Relaxed structures: amorphous SiO2/HfO2 with an oxide layer of 75% Tc and 25% Ti

Each slab has the added oxide between SiO2 below and HfO2 above. Learned potentials melted, quenched and relaxed it. DFT then relaxed only its middle, for up to 12 steps.

A slab (Hf24O121Si24Tc6Ti2), relaxed in r2SCAN:
177
Lattice="10.5 0 0 0 10.5 0 0 0 32" pbc="T T F"
O 3.967 4.629 5.357
O 3.258 1.998 5.592
O 1.226 3.705 5.648
O 4.621 7.228 5.69
Si 2.859 3.557 5.952
O 6.643 5.344 6.02
Si 5.016 5.669 6.104
O 9.648 1.973 6.421
O 9.304 4.615 6.4
O 6.356 9.007 6.354
O 3.869 9.921 6.409
O 8.404 7.239 6.458
Si 10.417 3.417 6.631
Si 4.815 8.59 6.624
O 8.76 9.915 6.582
Si 3.644 0.997 6.839
Si 8.084 5.656 6.785
Si 7.81 8.662 6.987
Si 8.967 0.831 7.369
O 5.014 1.647 7.428
O 2.965 3.715 7.564
O 4.716 5.544 7.682
O 7.546 1.38 7.928
O 2.458 1.23 7.981
O 0.539 3.223 8.15
O 4.599 8.04 8.153
O 2.336 6.853 8.337
O 8.011 5.58 8.413
Si 2.073 2.758 8.516
Si 6.07 1.26 8.575
Si 3.93 6.607 8.58
O 7.625 8.585 8.62
O 9.85 0.458 8.664
O 5.637 10.237 8.943
O 10.43 6.488 9.137
O 0.984 8.976 9.229
Si 1.226 7.399 9.381
Si 9.035 5.83 9.65
Si 6.582 9.172 9.746
O 5.955 2.275 9.809
Si 0.223 10.248 9.827
O 2.444 3.158 10.011
O 4.016 6.075 10.108
O 9.279 4.455 10.512
O 1.307 0.727 10.552
O 5.61 8.205 10.599
O 8.326 6.86 10.68
O 1.759 7.202 10.898
O 7.419 9.934 10.914
O 9.89 9.69 11.074
Si 5.883 2.707 11.357
Si 3.041 6.363 11.389
Si 2.842 3.469 11.54
O 4.433 3.309 11.719
O 7.005 3.819 11.671
Si 8.571 4.126 11.948
Si 1.974 0.826 12.03
O 2.502 4.971 12.005
Si 8.595 9.703 12.009
O 3.491 0.289 12.116
Si 5.385 7.85 12.174
O 6.099 1.419 12.302
Si 8.05 6.839 12.283
O 2.004 2.404 12.438
O 3.903 7.247 12.426
O 6.466 6.719 12.543
O 9.208 2.875 12.735
O 8.553 8.284 12.809
O 8.709 5.477 12.863
O 8.633 0.344 13.143
O 5.632 9.137 13.118
O 1.111 10.43 13.106
Ti 4.972 0.325 13.208
Si 8.802 1.776 13.868
O 1.052 7.673 13.891
Tc 1.529 9.18 14.411
O 3.19 9.142 14.697
O 4.97 1.073 14.834
O 7.563 2.165 14.8
O 10.091 1.688 14.892
O 2.392 1.365 15.134
O 5.975 6.04 15.088
O 3.299 6.233 15.347
O 1.368 3.898 15.43
Tc 1.103 2.27 15.739
O 0.713 9.519 15.839
Hf 5.988 2.27 16.014
O 4.55 3.85 16.106
Tc 4.68 5.626 16.059
O 7.066 4.023 16.9
O 1.021 2.018 17.402
O 6.076 1.288 17.639
O 4.92 6.487 17.599
O 9.26 5.272 18.201
O 1.751 6.161 18.243
Tc 8.129 4.027 18.307
O 8.962 2.567 18.363
O 9.008 8.189 18.353
O 3.72 9.445 18.817
O 0.291 10.074 19.045
Hf 4.685 7.759 19.218
Hf 5.289 0.509 19.316
O 3.547 1.397 19.299
O 3.742 4.63 19.277
O 6.258 9.069 19.284
O 1.064 3.932 19.539
Tc 2.224 5.273 19.599
Hf 2.207 0.047 19.677
Tc 9.702 8.818 19.72
O 7.163 4.244 19.768
O 3.036 7.173 20.178
O 0.467 7.782 20.301
O 8.588 10.018 20.576
O 5.974 1.829 20.764
O 1.387 1.516 20.879
O 5.654 7.108 20.883
O 8.563 7.606 20.947
O 8.889 2.294 21.145
Hf 0.097 3.2 21.26
Hf 6.88 8.791 21.31
O 5.068 9.952 21.309
O 1.912 5.461 21.422
O 2.275 9.565 21.495
Ti 6.701 3.524 21.578
O 9.84 4.935 21.659
O 5.092 4.243 21.874
Hf 2.008 7.449 21.999
O 7.324 5.04 22.488
Hf 8.954 6.393 22.537
Hf 8.852 0.82 22.559
Hf 5.414 0.943 22.564
Hf 5.456 6.089 22.614
Hf 1.672 0.673 22.677
O 10.424 10.203 22.737
O 7.172 10.211 22.76
O 3.574 1.619 22.993
O 3.721 7.287 23.015
O 0.206 7.363 23.02
O 7.027 7.496 23.045
O 0.238 2.286 23.075
O 7.022 2.305 23.058
O 1.886 0.982 24.719
O 5.382 0.984 24.717
O 8.881 0.982 24.714
O 1.885 6.232 24.717
O 5.378 6.233 24.719
O 8.883 6.231 24.715
O 1.886 3.509 24.91
O 5.38 3.51 24.912
O 8.885 3.507 24.91
O 1.886 8.759 24.911
O 5.381 8.761 24.909
O 8.883 8.759 24.91
Hf 0.136 2.393 25.198
Hf 3.633 2.392 25.202
Hf 7.132 2.394 25.199
Hf 0.134 7.645 25.196
Hf 3.634 7.642 25.2
Hf 7.133 7.645 25.199
Hf 1.885 4.979 26.301
Hf 5.382 4.978 26.303
Hf 8.885 4.979 26.298
Hf 1.886 10.228 26.302
Hf 5.384 10.23 26.301
Hf 8.884 10.232 26.299
O 0.13 1.025 26.671
O 3.637 1.023 26.677
O 7.136 1.024 26.674
O 0.137 3.831 26.725
O 3.632 3.829 26.732
O 7.133 3.829 26.725
O 0.131 6.273 26.668
O 3.633 6.272 26.675
O 7.135 6.27 26.669
O 0.136 9.083 26.723
O 3.634 9.08 26.728
O 7.133 9.081 26.725

A slab (Hf24O121Si24Tc6Ti2), relaxed in r2SCAN:
177
Lattice="10.5 0 0 0 10.5 0 0 0 32" pbc="T T F"
O 2.502 4.258 5.31
O 5.231 5.897 5.533
O 10.445 3.09 5.729
Si 3.899 4.96 5.96
O 7.493 2.953 6.154
O 7.966 6.501 6.189
Si 1.437 3.488 6.324
O 4.702 3.563 6.288
Si 9.06 3.06 6.669
Si 6.396 6.218 6.676
O 0.376 6.528 6.702
O 3.147 6.063 6.933
O 2.119 2.193 6.988
Si 6.14 3.351 7.037
Si 9.309 6.097 7.072
O 9.16 4.525 7.314
O 5.918 7.503 7.532
O 6.425 4.864 7.614
Si 1.668 5.991 7.623
O 9.197 1.808 7.703
O 1.319 4.409 7.683
O 5.834 2.175 8.106
O 5.696 10.062 8.271
O 3.481 0.656 8.352
Si 2.323 1.757 8.54
O 9.209 6.753 8.52
Si 6.169 8.598 8.692
Si 5.029 0.92 8.771
O 7.749 8.847 8.883
O 0.892 1.212 9.062
O 1.892 6.64 9.102
Si 9.854 1.72 9.185
O 2.869 2.919 9.52
Si 8.643 7.738 9.681
O 9.699 3.209 9.81
O 5.231 8.355 9.994
O 9.327 0.6 10.239
O 5.232 0.589 10.414
O 9.792 8.522 10.491
Si 1.795 6.223 10.655
O 0.316 5.554 10.766
O 7.687 7.061 10.834
Si 2.639 3.454 11.038
O 2.875 5.06 11.037
O 1.301 9.985 11.005
Si 10.302 4.044 11.057
Si 5.157 9.58 11.099
Si 10.17 9.985 11.08
O 1.11 3.198 11.551
O 2.026 7.494 11.606
O 3.63 2.559 11.918
O 3.761 9.486 11.891
Si 2.223 9.063 11.982
O 9.137 4.241 12.132
O 6.365 9.075 12.088
Si 7.036 7.588 12.253
O 9.832 10.174 12.67
O 6.019 6.486 12.891
O 5.13 4.023 13.12
O 5.633 1.18 13.268
O 8.219 7.752 13.34
O 1.699 9.357 13.489
Tc 4.439 2.291 13.597
Si 9.079 4.461 13.729
Si 6.011 5.163 13.85
Si 0.253 9.893 13.989
O 3.074 1.442 14.111
O 7.531 4.651 14.103
O 9.836 5.863 14.207
O 9.695 3.101 14.333
Si 9.178 7.323 14.544
O 1.59 3.738 14.709
O 10.119 8.621 14.826
O 0.402 0.773 14.891
O 4.849 2.798 15.338
O 5.405 5.317 15.343
Tc 0.662 2.577 15.493
O 8.278 7.052 15.916
O 8.179 0.782 16.468
O 2.226 8.899 16.498
O 10.228 3.229 16.733
Ti 5.147 4.007 16.659
O 2.024 2.256 16.752
O 6.892 3.21 17.121
O 3.788 5.375 17.292
O 0.364 0.187 17.622
Tc 7.934 6.561 17.644
Tc 7.638 1.725 17.736
O 6.46 5.691 17.706
O 10.48 7.881 17.699
Tc 1.135 9.11 17.751
O 4.199 2.908 17.944
Si 2.607 2.676 18.261
O 9.093 5.564 18.332
O 6.455 0.874 18.548
O 4.606 7.629 18.621
O 7.737 7.937 18.58
O 8.972 2.136 18.833
Tc 3.738 6.202 18.83
O 2.135 4.033 19.066
O 2.157 6.642 19.158
O 1.874 1.601 19.251
O 1.978 9.165 19.274
Ti 0.006 0.954 19.484
O 9.302 10.112 19.57
O 4.498 5.263 20.143
O 0.64 0.105 21.048
O 10.449 2.467 20.971
Hf 1.723 3.721 21.018
O 0.041 5.004 21.101
O 7.245 5.079 21.1
O 7.028 10.334 21.127
O 7.157 2.594 21.163
O 3.708 2.86 21.231
O 3.732 7.851 21.222
O 7.13 7.868 21.188
O 0.161 7.997 21.22
O 3.735 10.381 21.152
Hf 8.785 9.122 21.265
Hf 5.527 3.841 21.425
Hf 8.869 3.91 21.538
Hf 2.03 9.144 21.468
Hf 5.406 9.2 21.577
O 2.196 5.319 22.234
Hf 7.176 1.194 22.64
Hf 3.659 1.293 22.631
Hf 0.168 6.511 22.559
Hf 7.203 6.486 22.641
O 8.99 0.071 22.687
Hf 0.242 1.216 22.704
Hf 3.688 6.536 22.715
O 5.336 5.327 22.766
O 1.994 0.026 23.037
O 5.402 0.109 23.018
O 1.815 2.61 22.968
O 8.928 5.328 22.975
O 5.463 2.619 23.107
O 8.949 2.599 23.122
O 1.927 7.776 23.12
O 8.915 7.819 23.073
O 5.458 7.871 23.155
O 0.178 1.451 24.778
O 3.676 1.451 24.779
O 7.178 1.454 24.777
O 0.179 6.702 24.78
O 3.677 6.702 24.781
O 7.181 6.703 24.78
O 0.184 3.979 24.975
O 3.682 3.978 24.974
O 7.183 3.98 24.972
O 0.182 9.227 24.974
O 3.681 9.227 24.974
O 7.182 9.229 24.971
Hf 1.932 2.863 25.264
Hf 5.433 2.865 25.262
Hf 8.932 2.865 25.262
Hf 1.931 8.114 25.266
Hf 5.432 8.115 25.263
Hf 8.931 8.115 25.264
Hf 0.182 0.2 26.362
Hf 3.683 0.201 26.363
Hf 7.183 0.201 26.361
Hf 0.184 5.45 26.365
Hf 3.684 5.448 26.365
Hf 7.184 5.45 26.364
O 1.929 1.493 26.737
O 5.429 1.495 26.733
O 8.929 1.495 26.734
O 1.929 6.743 26.74
O 5.43 6.744 26.736
O 8.932 6.744 26.738
O 1.935 4.302 26.789
O 5.435 4.303 26.788
O 8.933 4.303 26.788
O 1.933 9.552 26.788
O 5.434 9.553 26.787
O 8.932 9.553 26.788

A slab (Hf24O121Si24Tc6Ti2), relaxed in r2SCAN:
177
Lattice="10.5 0 0 0 10.5 0 0 0 31" pbc="T T F"
O 4.016 4.548 5.042
O 9.2 5.596 5.114
O 5.059 8.904 5.122
O 6.581 5.103 5.248
O 1.372 5.433 5.161
O 3.246 7.139 5.221
O 7.426 7.683 5.287
O 5.934 2.507 5.405
O 7.062 10.428 5.36
O 8.515 2.015 5.509
O 2.529 9.743 5.5
Si 2.9 5.617 5.629
O 0.161 3.307 5.681
Si 5.436 4.038 5.713
Si 7.759 6.128 5.696
O 0.315 0.647 5.811
Si 0.003 4.905 5.835
Si 3.629 8.592 5.793
Si 6.535 8.962 5.788
Si 7.073 1.446 5.939
Si 9.963 1.967 6.211
Si 1.467 10.311 6.584
O 5.168 4.098 7.328
O 2.956 5.472 7.254
O 7.894 6.068 7.307
O 0.84 8.974 7.303
O 10.377 5.223 7.434
O 3.792 8.636 7.429
O 6.391 8.9 7.428
O 7.075 1.338 7.558
O 2.117 0.875 7.658
O 9.82 1.981 7.831
O 5.305 6.587 7.788
O 4.625 1.343 8.137
Si 4.356 5.309 8.053
Si 5.158 8.145 8.17
Si 9.157 5.873 8.287
Si 0.07 8.68 8.707
Si 6.098 1.598 8.804
O 9.658 7.348 8.76
Si 3.188 1.154 8.857
O 9.704 10.031 8.935
Si 9.827 1.119 9.181
O 6.505 3.045 9.447
O 8.651 4.86 9.456
O 4.04 5.265 9.623
O 5.082 8.283 9.76
O 3.207 2.456 9.856
O 1.125 8.546 9.917
O 3.03 10.395 9.861
O 6.115 0.502 9.998
O 8.586 1.466 10.132
O 0.623 1.558 10.068
Si 7.44 4.118 10.259
O 6.408 5.235 10.749
Si 2.096 9.466 10.809
Si 4.827 5.297 11.046
Si 4.667 8.226 11.334
Si 3.533 2.574 11.456
Si 5.868 0.452 11.597
O 8.026 3.432 11.614
O 3.11 8.53 11.594
Si 0.842 1.398 11.683
Si 8.446 1.874 11.697
O 4.168 4.029 11.83
O 4.615 1.446 11.941
O 4.754 6.695 11.865
O 1.247 10.34 11.882
O 5.555 9.412 12.023
O 2.078 2.334 12.175
O 7.248 0.965 12.323
O 9.909 1.705 12.402
O 6.611 6.364 14.63
O 4.489 8.133 14.598
O 1.087 7.8 15.037
Tc 5.563 7.28 15.58
O 4.612 2.386 15.931
O 1.429 2.745 15.921
O 4.678 6.253 16.596
O 6.535 8.468 16.559
O 7.147 1.879 16.665
Tc 1.185 7.697 16.695
O 9.622 4.359 16.898
O 2.817 0.669 17.007
O 10.387 0.877 17.138
O 1.122 6.077 17.11
Tc 1.407 1.69 17.198
Tc 5.557 1.778 17.164
O 2.704 8.404 17.248
O 10.393 8.642 17.429
O 6.992 4.692 17.519
O 5.21 0.091 17.635
Tc 8.5 4.299 18.139
Ti 6.923 8.888 18.357
O 8.271 10.204 18.439
Hf 3.429 9.785 18.642
O 1.534 2.614 18.681
O 5.22 2.618 18.662
O 7.987 7.562 18.653
O 8.529 2.665 18.813
Ti 10.048 10.053 18.835
O 5.003 8.409 18.956
O 1.459 10.283 19.006
O 8.947 5.377 19.435
O 1.306 7.504 19.389
O 3.773 0.605 20.218
O 9.801 8.93 20.329
O 10.108 0.922 20.357
O 3.184 6.159 20.543
O 6.811 0.953 20.597
O 6.624 6.229 20.57
Hf 8.455 7.264 20.639
O 6.848 8.746 20.601
O 3.259 3.192 20.674
O 10.337 3.406 20.732
O 6.766 3.47 20.683
O 3.182 8.646 20.687
Hf 1.426 2.155 20.76
Hf 5.135 2.154 20.799
Hf 5.101 7.477 20.806
Hf 8.456 2.192 20.87
O 10.452 6.521 21.045
Tc 1.731 7.192 21.005
Hf 10.158 9.989 22.033
O 1.577 0.552 22.055
Hf 3.326 4.61 22.12
Hf 6.699 4.845 22.114
Hf 3.415 10.125 22.107
Hf 6.838 10.066 22.126
Hf 10.223 4.781 22.174
O 8.464 5.854 22.244
O 4.909 5.909 22.317
O 5.047 0.736 22.399
O 8.577 0.685 22.376
O 1.641 5.819 22.402
O 1.356 8.44 22.404
O 8.566 8.602 22.541
O 5.067 8.673 22.508
O 1.551 3.285 22.568
O 5.021 3.361 22.555
O 8.546 3.364 22.573
O 3.279 4.469 24.21
O 6.781 4.471 24.209
O 10.28 4.469 24.208
O 3.278 9.722 24.221
O 6.781 9.72 24.219
O 10.278 9.721 24.224
O 3.28 1.941 24.408
O 6.777 1.942 24.409
O 10.278 1.942 24.41
O 3.279 7.195 24.413
O 6.778 7.194 24.413
O 10.279 7.194 24.414
Hf 1.529 3.056 24.691
Hf 5.029 3.055 24.693
Hf 8.527 3.056 24.691
Hf 1.529 8.309 24.706
Hf 5.03 8.307 24.703
Hf 8.529 8.308 24.704
Hf 3.279 0.472 25.803
Hf 6.778 0.47 25.802
Hf 10.277 0.474 25.805
Hf 3.279 5.717 25.796
Hf 6.778 5.717 25.796
Hf 10.278 5.716 25.796
O 1.529 1.617 26.22
O 5.027 1.615 26.224
O 8.527 1.617 26.221
O 1.528 4.421 26.166
O 5.03 4.421 26.166
O 8.531 4.422 26.166
O 1.529 6.861 26.224
O 5.027 6.861 26.225
O 8.527 6.862 26.224
O 1.53 9.675 26.18
O 5.033 9.673 26.177
O 8.527 9.675 26.18

A slab (Hf24O121Si24Tc6Ti2), relaxed in r2SCAN:
177
Lattice="10.5 0 0 0 10.5 0 0 0 32" pbc="T T F"
O 6.726 3.791 5.346
O 4.233 2.712 5.416
O 1.91 1.123 5.805
O 9.252 4.657 5.842
Si 5.255 3.833 6.031
O 4.84 5.424 6.009
O 0.233 6.815 6.159
O 0.331 9.541 6.181
Si 3.357 1.663 6.332
Si 7.985 3.82 6.374
O 4.16 0.255 6.56
O 8.543 8.26 6.634
O 8.288 2.269 6.692
Si 10.364 5.351 6.797
Si 10.164 8.204 6.794
Si 1.011 0.326 6.907
O 1.026 4.237 6.94
O 6.202 9.382 7.033
O 4.175 7.852 7.166
Si 4.406 6.244 7.375
Si 4.647 9.438 7.413
O 10.489 1.35 7.612
O 2.946 2.609 7.613
O 5.408 3.419 7.627
Si 7.622 9.087 7.687
O 7.623 4.59 7.764
O 3.037 5.492 7.766
Si 8.918 1.454 7.93
Si 2.288 4.052 7.941
O 8.337 10.475 8.024
O 1.908 10.267 8.131
O 9.9 5.67 8.329
O 10.433 8.205 8.408
Si 6.268 4.406 8.617
O 5.475 5.844 8.584
O 4.267 9.809 8.954
O 7.386 8.302 9.072
O 8.599 2.178 9.328
Si 10.288 6.881 9.335
Si 2.746 9.976 9.483
O 2.081 4.028 9.567
O 6.569 3.767 10.063
O 0.985 6.314 10.207
O 2.389 8.573 10.194
O 2.564 0.682 10.547
Si 7.638 2.641 10.534
O 9.185 7.16 10.482
Si 7.949 8.17 10.57
Si 2.016 5.191 10.7
O 3.318 6.14 10.965
O 6.879 1.341 11.143
O 8.376 9.636 11.124
Si 3.014 7.693 11.419
O 0.227 1.543 11.48
O 6.823 7.58 11.558
O 8.636 3.193 11.7
Si 1.688 0.918 11.885
O 4.368 8.441 11.894
Si 7.562 0.177 12.066
O 1.525 4.49 12.082
Si 9.594 2.134 12.477
O 1.96 7.636 12.639
Si 5.824 8.36 12.567
O 1.474 10.056 12.674
O 2.364 2.088 12.826
O 6.406 9.858 12.842
O 8.652 0.93 13.025
Si 1.536 3.407 13.26
O 10.453 2.929 13.638
O 9.882 8.431 13.619
Tc 1.001 8.662 13.949
O 3.734 5.683 13.972
O 5.777 7.556 13.958
O 6.239 5.093 14.63
O 1.848 3.989 14.743
Si 5.056 6.304 14.653
O 7.206 2.53 14.871
O 1.417 7.253 15.026
O 1.075 9.836 15.146
Tc 7.271 4.01 15.625
O 8.968 4.482 15.593
Hf 2.623 5.807 15.709
O 3.877 9.627 15.693
Ti 0.237 3.723 15.92
O 4.484 6.575 16.124
O 5.472 1.26 16.45
Tc 4.089 0.367 16.835
O 2.753 1.419 16.816
O 0.888 5.044 16.775
O 7.319 6.514 16.805
O 0.014 2.346 17.032
O 6.704 3.805 17.178
O 3.414 4.394 17.181
O 2.509 7.255 17.581
O 7.087 9.007 17.913
Tc 7.007 7.364 18.234
O 1.243 9.527 18.206
O 4.251 10.165 18.481
Tc 3.124 4.04 18.842
Tc 1.703 8.06 18.845
Ti 10.416 1.947 18.865
O 5.433 6.984 18.892
O 0.335 7.002 19.037
O 1.635 3.195 19.067
O 9.626 0.364 19.255
O 4.369 3.056 19.302
O 9.324 3.221 19.364
O 8.233 6.953 19.416
O 3.132 5.491 19.84
O 2.998 8.293 20.108
O 2.515 1.072 20.419
Hf 4.117 10.421 20.511
O 5.442 1.275 20.783
O 0.586 8.698 20.833
O 0.524 5.167 20.938
O 5.649 5.234 20.87
Hf 4.6 6.858 20.936
Hf 9.819 6.907 20.979
O 5.473 8.722 20.956
O 0.082 1.767 21.125
Hf 9.679 10.291 21.174
Hf 9.613 3.665 21.311
O 8.622 8.422 21.633
O 8.578 5.508 21.732
O 7.93 0.25 22.009
O 7.84 3.131 22.011
Hf 1.842 1.553 22.217
O 2.736 3.345 22.201
O 2.995 6.797 22.293
Hf 6.469 1.667 22.383
Hf 6.746 4.931 22.425
O 3.017 10.149 22.365
Hf 1.798 5.023 22.489
Hf 1.807 8.575 22.496
Hf 6.818 8.875 22.45
O 5.874 6.937 22.808
O 0.378 6.954 22.867
O 0.432 10.325 22.866
O 5.539 3.396 23.009
O 0.283 3.549 22.983
O 5.621 10.383 23.039
O 1.565 1.654 24.576
O 6.814 1.656 24.575
O 1.562 5.144 24.577
O 6.813 5.146 24.577
O 1.56 8.645 24.573
O 6.81 8.65 24.571
O 4.287 1.646 24.776
O 9.535 1.648 24.769
O 4.285 5.144 24.776
O 9.535 5.147 24.773
O 4.282 8.642 24.769
O 9.534 8.648 24.764
Hf 0.151 3.397 25.059
Hf 5.401 3.396 25.063
Hf 0.147 6.897 25.056
Hf 5.396 6.894 25.059
Hf 0.148 10.398 25.055
Hf 5.396 10.394 25.057
Hf 2.812 1.644 26.163
Hf 8.062 1.646 26.159
Hf 2.811 5.141 26.164
Hf 8.062 5.147 26.162
Hf 2.81 8.64 26.16
Hf 8.062 8.646 26.155
O 1.518 3.397 26.537
O 6.768 3.399 26.538
O 1.514 6.893 26.532
O 6.766 6.901 26.53
O 1.514 10.398 26.529
O 6.765 10.4 26.529
O 3.96 3.392 26.589
O 9.21 3.395 26.583
O 3.955 6.894 26.587
O 9.207 6.9 26.581
O 3.955 10.389 26.582
O 9.207 10.394 26.58

A slab (Hf24O121Si24Tc6Ti2), relaxed in r2SCAN:
177
Lattice="10.5 0 0 0 10.5 0 0 0 32" pbc="T T F"
O 2.177 1.953 5.164
O 4.917 3.121 5.426
O 10.025 1.533 5.582
O 7.594 2.522 5.678
O 1.139 9.95 5.684
O 7.888 10.375 5.811
Si 1.027 1.058 5.942
Si 3.613 2.255 5.937
O 4.228 0.771 6.111
Si 8.544 1.323 6.227
O 7.317 7.693 6.208
Si 6.32 3.353 6.263
O 6.665 4.953 6.27
O 0.892 7.412 6.423
O 9.104 5.886 6.543
O 3.289 8.769 6.562
Si 1.653 8.799 6.731
O 0.946 4.78 6.765
Si 7.343 9.203 6.811
Si 7.544 6.204 6.851
Si 0.102 6.146 7.072
Si 4.272 9.977 7.08
O 3.107 3.1 7.237
O 5.803 9.532 7.203
O 1.308 1.248 7.548
O 6.145 2.661 7.741
Si 2.081 4.221 7.772
O 8.712 1.345 7.871
O 3.034 5.487 8.128
O 8.376 9.32 8.091
O 1.35 9.315 8.273
O 7.179 6.339 8.429
O 3.615 0.023 8.465
Si 2.012 0.276 8.659
O 10.498 6.438 8.652
Si 8.544 0.18 8.995
O 1.375 3.834 9.182
O 5.31 4.494 9.185
Si 5.891 3.003 9.296
Si 4.02 5.416 9.397
O 4.636 6.873 9.504
Si 6.247 6.902 9.63
O 6.385 8.488 9.623
O 7.16 0.357 9.849
O 4.776 2.085 10.03
O 1.844 0.967 10.083
O 9.656 0.177 10.195
O 7.231 3.006 10.22
Si 10.135 6.374 10.203
O 8.99 5.297 10.59
Si 1.719 4.44 10.664
O 3.278 4.858 10.712
O 9.6 7.828 10.697
Si 6.442 9.66 10.686
O 0.931 5.812 10.996
O 6.62 6.196 11.043
O 5.093 10.27 11.306
Si 4.786 1.356 11.491
Si 1.846 1.647 11.551
O 1.439 3.212 11.649
Si 9.708 0.443 11.834
Si 7.407 2.669 11.816
Si 7.919 5.567 11.777
O 7.329 9.009 11.863
Si 8.758 8.265 12.033
O 8.607 1.613 12.131
O 3.329 1.482 12.175
O 0.666 0.905 12.348
O 5.996 2.043 12.335
O 7.649 4.142 12.507
O 8.476 6.804 12.745
O 9.578 9.521 12.662
O 9.572 3.466 14.801
O 4.581 3.566 14.943
O 7.048 5.594 14.871
O 3.928 0.173 14.954
O 7.127 2.413 15.272
O 6.172 8.146 15.31
O 1.283 10.054 15.272
O 8.944 7.86 15.435
Ti 6.176 3.964 15.604
O 9.322 0.854 15.706
Tc 7.383 7.09 15.74
O 2.297 5.363 15.945
Tc 2.644 0.338 15.997
Tc 8.887 2.563 16.028
O 2.275 2.036 16.208
Hf 10.025 9.412 16.494
Hf 3.37 3.869 16.568
O 5.924 10.277 16.764
O 7.642 3.937 17.045
O 5.183 4.613 17.14
O 9.945 2.868 17.339
O 0.828 8.098 17.297
O 4.707 2.04 17.41
O 7.249 6.697 17.375
O 3.002 10.014 17.476
Hf 1.427 6.088 17.569
O 7.697 1.486 17.822
O 8.595 9.504 17.775
Tc 5.968 0.97 17.922
O 0.369 0.034 18.022
O 5.343 8.213 18.227
O 2.174 4.22 18.269
O 10.153 5.777 18.271
O 2.839 7.123 18.616
Ti 9.081 0.53 18.773
Hf 6.657 4.45 18.782
Hf 1.543 9.131 19.086
O 5.646 0.208 19.409
Tc 4.484 7.447 19.427
O 5.043 5.775 19.456
O 6.286 2.742 19.637
O 10.058 1.927 19.745
Hf 1.182 3.083 19.734
O 2.677 1.781 19.798
O 7.967 5.197 19.967
Hf 9.765 6.034 20.204
O 0.632 7.702 20.195
O 3.266 8.87 20.225
O 8.345 0.22 20.331
O 8.382 7.931 20.513
O 0.575 4.705 20.687
O 0.833 10.169 20.744
O 5.319 7.893 20.92
Hf 6.226 1.597 21.376
Hf 9.812 1.055 21.624
Hf 2.986 1.203 21.655
O 4.774 0.133 21.772
O 1.113 2.331 21.799
O 4.556 2.66 21.793
O 8.113 2.299 21.891
Hf 0.956 8.446 22.128
Tc 8.078 8.228 22.175
O 7.029 9.556 22.321
O 6.933 6.847 22.41
O 9.816 6.902 22.372
O 2.753 7.22 22.429
Hf 4.12 8.791 22.368
O 9.604 9.447 22.506
O 2.464 9.849 22.629
O 6.362 4.348 23.338
O 2.843 4.391 23.328
O 9.839 4.296 23.384
O 9.907 1.729 23.576
O 6.292 1.801 23.555
O 2.874 1.894 23.612
Hf 8.084 3.316 23.762
Hf 1.112 3.361 23.764
Hf 4.593 3.378 23.782
O 1.092 7.783 24.174
O 4.594 7.782 24.168
O 8.106 7.779 24.173
Hf 2.863 6.249 24.371
Hf 6.368 6.247 24.37
Hf 9.864 6.245 24.372
O 4.602 10.355 24.839
O 1.112 5.26 24.869
O 4.614 5.263 24.868
O 8.112 5.256 24.878
O 8.097 10.35 24.853
O 1.097 10.354 24.85
Hf 2.844 0.955 25.387
Hf 6.345 0.954 25.399
Hf 9.842 0.952 25.398
O 1.102 2.29 25.553
O 4.601 2.29 25.555
O 8.103 2.286 25.571
Hf 1.099 8.685 25.979
Hf 4.6 8.691 25.974
Hf 8.103 8.682 25.981
O 2.853 7.435 26.111
O 6.353 7.437 26.108
O 9.854 7.431 26.117
O 2.855 9.877 26.691
O 6.343 9.875 26.699
O 9.849 9.872 26.699
